Relaxed structures: Fm-3m Ag(100) on P6/mmm LaZn5(10-10)

8 cells of Ag(100) on 3 of LaZn5(10-10), with [001] along [0001]; the film is strained by +2.5% and −0.6% in the plane and −1.1% along its normal. The learned potential PET-MAD placed the film on the substrate, for up to three pairs of terminations. DFT then relaxed up to 6 Å on each side of the interface, with the rest of the substrate held and the rest of the film rigid, and the same atoms of each slab alone.

The strained slab of Fm-3m Ag(100) alone (Ag48), relaxed in r2SCAN+rVV10:
48
Lattice="4.1829 0 0 0 16.2294 0 0 0 23.04" pbc="T T F"
Ag 0.005 0.669 6.505
Ag 2.097 2.697 6.505
Ag 0.005 4.726 6.505
Ag 2.097 6.755 6.505
Ag 0.005 8.783 6.505
Ag 2.097 10.812 6.505
Ag 0.005 12.841 6.505
Ag 2.097 14.87 6.505
Ag 2.097 0.668 8.486
Ag 0.006 2.696 8.486
Ag 2.097 4.725 8.486
Ag 0.006 6.754 8.486
Ag 2.097 8.782 8.486
Ag 0.006 10.811 8.486
Ag 2.097 12.84 8.486
Ag 0.006 14.868 8.486
Ag 0.007 0.667 10.512
Ag 2.099 2.696 10.512
Ag 0.007 4.725 10.512
Ag 2.099 6.753 10.512
Ag 0.007 8.782 10.512
Ag 2.099 10.811 10.512
Ag 0.007 12.839 10.512
Ag 2.099 14.868 10.512
Ag 2.1 0.667 12.528
Ag 0.009 2.696 12.528
Ag 2.1 4.724 12.528
Ag 0.009 6.753 12.528
Ag 2.1 8.782 12.528
Ag 0.009 10.81 12.528
Ag 2.1 12.839 12.528
Ag 0.009 14.868 12.528
Ag 0.005 0.666 14.554
Ag 2.096 2.695 14.554
Ag 0.005 4.724 14.554
Ag 2.096 6.752 14.554
Ag 0.005 8.781 14.554
Ag 2.096 10.81 14.554
Ag 0.005 12.838 14.554
Ag 2.096 14.867 14.554
Ag 2.096 0.667 16.535
Ag 0.005 2.696 16.535
Ag 2.096 4.725 16.535
Ag 0.005 6.754 16.535
Ag 2.096 8.782 16.535
Ag 0.005 10.811 16.535
Ag 2.096 12.84 16.535
Ag 0.005 14.868 16.535

The interface (Ag48La9Zn45), relaxed in r2SCAN+rVV10:
102
Lattice="4.1829 0 0 0 16.2294 0 0 0 38.4" pbc="T T F"
Zn 4.174 5.402 6.876
Zn 4.174 10.812 6.876
Zn 4.174 16.221 6.876
Zn 2.084 1.282 7.644
Zn 2.086 4.118 7.649
Zn 2.084 6.692 7.644
Zn 2.086 9.528 7.649
Zn 2.084 12.102 7.644
Zn 2.086 14.937 7.649
Zn 4.177 2.699 7.979
Zn 4.177 8.109 7.979
Zn 4.177 13.518 7.979
Zn 2.09 2.702 9.822
Zn 2.09 8.112 9.822
Zn 2.09 13.522 9.822
La 0.002 -0.002 9.858
La 0.002 5.408 9.858
La 0.002 10.818 9.858
Zn 4.182 2.702 11.391
Zn 4.182 8.112 11.391
Zn 4.182 13.522 11.391
Zn 2.091 1.353 12.133
Zn 2.091 4.057 12.133
Zn 2.091 6.762 12.133
Zn 2.091 9.467 12.133
Zn 2.091 12.172 12.133
Zn 2.091 14.877 12.133
Zn 0 0 12.913
Zn 0 5.41 12.913
Zn 0 10.82 12.913
La 0 2.706 14.471
Zn 2.092 5.426 14.46
La 0.001 8.116 14.498
Zn 2.093 10.819 14.475
La 0.001 13.52 14.492
Zn 2.092 16.22 14.455
Zn 0.001 0.002 15.979
Zn 0.001 5.412 15.995
Zn 0.002 10.82 15.996
Zn 2.092 1.303 16.804
Zn 2.092 4.107 16.807
Zn 2.094 14.859 16.834
Zn 2.093 6.777 16.853
Zn 2.094 9.486 16.863
Zn 2.094 12.188 16.852
Zn 0 2.704 17.538
Zn 0.003 8.151 17.617
Zn 0.004 13.525 17.611
Zn 2.09 2.687 19.019
La 0.002 16.211 19.05
La 0.001 5.42 19.07
La 0.004 10.864 19.055
Zn 2.096 8.181 19.245
Zn 2.098 13.505 19.325
Ag 0.015 13.278 21.212
Ag 0.025 8.683 21.253
Ag 2.104 11.081 21.424
Ag 2.12 3.013 21.549
Ag 2.116 6.746 21.481
Ag 2.108 15.287 21.459
Ag 0.03 1.115 21.765
Ag 0.03 4.867 21.925
Ag 0.018 11.047 23.345
Ag 2.114 9.036 23.371
Ag 2.112 13.092 23.398
Ag 0.021 15.083 23.502
Ag 2.119 0.9 23.631
Ag 0.024 7.071 23.605
Ag 2.119 4.983 23.729
Ag 0.026 2.922 23.806
Ag 0.024 9.112 25.52
Ag 2.115 11.067 25.478
Ag 0.023 13.038 25.495
Ag 0.026 0.826 25.62
Ag 0.026 5.033 25.649
Ag 2.116 7.103 25.584
Ag 2.115 15.034 25.554
Ag 2.117 2.92 25.667
Ag 2.116 0.916 27.612
Ag 0.025 2.944 27.612
Ag 2.116 4.973 27.612
Ag 0.025 7.002 27.612
Ag 2.116 9.03 27.612
Ag 0.025 11.059 27.612
Ag 2.116 13.088 27.612
Ag 0.025 15.116 27.612
Ag 0.021 0.915 29.638
Ag 2.112 2.943 29.638
Ag 0.021 4.972 29.638
Ag 2.112 7.001 29.638
Ag 0.021 9.029 29.638
Ag 2.112 11.058 29.638
Ag 0.021 13.087 29.638
Ag 2.112 15.116 29.638
Ag 2.112 0.916 31.619
Ag 0.021 2.945 31.619
Ag 2.112 4.973 31.619
Ag 0.021 7.002 31.619
Ag 2.112 9.031 31.619
Ag 0.021 11.059 31.619
Ag 2.112 13.088 31.619
Ag 0.021 15.117 31.619

The interface (Ag48La9Zn45), relaxed in r2SCAN+rVV10:
102
Lattice="4.1829 0 0 0 16.2294 0 0 0 38.4" pbc="T T F"
Zn 2.087 1.277 7.017
Zn 2.086 4.127 7.021
Zn 2.087 6.687 7.017
Zn 2.086 9.537 7.021
Zn 2.087 12.097 7.017
Zn 2.086 14.946 7.021
Zn 4.177 2.7 7.371
Zn 4.177 8.11 7.371
Zn 4.177 13.519 7.371
La 0 5.407 9.031
La 0 10.817 9.031
La 0 16.227 9.031
Zn 2.089 2.702 9.192
Zn 2.089 8.112 9.192
Zn 2.089 13.522 9.192
Zn 4.181 2.702 10.658
Zn 4.181 8.111 10.658
Zn 4.181 13.521 10.658
Zn 2.09 1.341 11.432
Zn 2.091 4.071 11.425
Zn 2.09 6.751 11.432
Zn 2.091 9.48 11.425
Zn 2.09 12.161 11.432
Zn 2.091 14.89 11.425
Zn 0 0 12.172
Zn 0 5.41 12.172
Zn 0 10.82 12.172
Zn 2.091 0 13.734
La 0 2.705 13.734
Zn 2.091 5.41 13.734
La 0 8.115 13.734
Zn 2.091 10.82 13.734
La 0 13.524 13.734
Zn 0.009 10.82 15.192
Zn 4.17 5.418 15.299
Zn 4.172 16.222 15.296
Zn 2.008 1.311 16.07
Zn 2.006 4.107 16.07
Zn 2.135 6.718 16.111
Zn 2.117 9.496 16.052
Zn 2.115 12.151 16.051
Zn 2.135 14.929 16.109
Zn 3.932 2.716 16.828
Zn 0.121 8.074 16.829
Zn 0.119 13.582 16.829
Zn 1.687 2.706 18.25
La 4.113 10.829 18.224
Zn 2.312 8.126 18.329
Zn 2.308 13.522 18.329
La 0.022 0.01 18.466
La 0.033 5.419 18.471
Zn 0.385 8.316 19.745
Zn 0.379 13.345 19.744
Zn 3.402 2.717 19.796
Ag 2.594 8.883 21.177
Ag 2.588 12.76 21.168
Ag 0.567 10.823 21.306
Ag 3.04 0.688 21.445
Ag 1.129 2.712 21.354
Ag 3.034 4.742 21.445
Ag 0.927 6.578 21.473
Ag 0.935 15.083 21.466
Ag 0.738 8.814 23.34
Ag 2.791 10.829 23.337
Ag 0.738 12.843 23.334
Ag 2.945 6.806 23.402
Ag 2.949 14.85 23.397
Ag 0.9 0.736 23.472
Ag 3.014 2.713 23.475
Ag 0.897 4.689 23.472
Ag 2.954 0.657 25.436
Ag 2.953 4.769 25.436
Ag 0.838 6.799 25.405
Ag 2.888 8.828 25.394
Ag 0.785 10.83 25.394
Ag 2.889 12.83 25.392
Ag 0.839 14.856 25.402
Ag 0.872 2.713 25.475
Ag 0.836 0.685 27.448
Ag 2.927 2.714 27.448
Ag 0.836 4.742 27.448
Ag 2.927 6.771 27.448
Ag 0.836 8.8 27.448
Ag 2.927 10.828 27.448
Ag 0.836 12.857 27.448
Ag 2.927 14.886 27.448
Ag 2.923 0.684 29.474
Ag 0.832 2.713 29.474
Ag 2.923 4.742 29.474
Ag 0.832 6.77 29.474
Ag 2.923 8.799 29.474
Ag 0.832 10.828 29.474
Ag 2.923 12.856 29.474
Ag 0.832 14.885 29.474
Ag 0.831 0.685 31.455
Ag 2.923 2.714 31.455
Ag 0.831 4.743 31.455
Ag 2.923 6.771 31.455
Ag 0.831 8.8 31.455
Ag 2.923 10.829 31.455
Ag 0.831 12.857 31.455
Ag 2.923 14.886 31.455
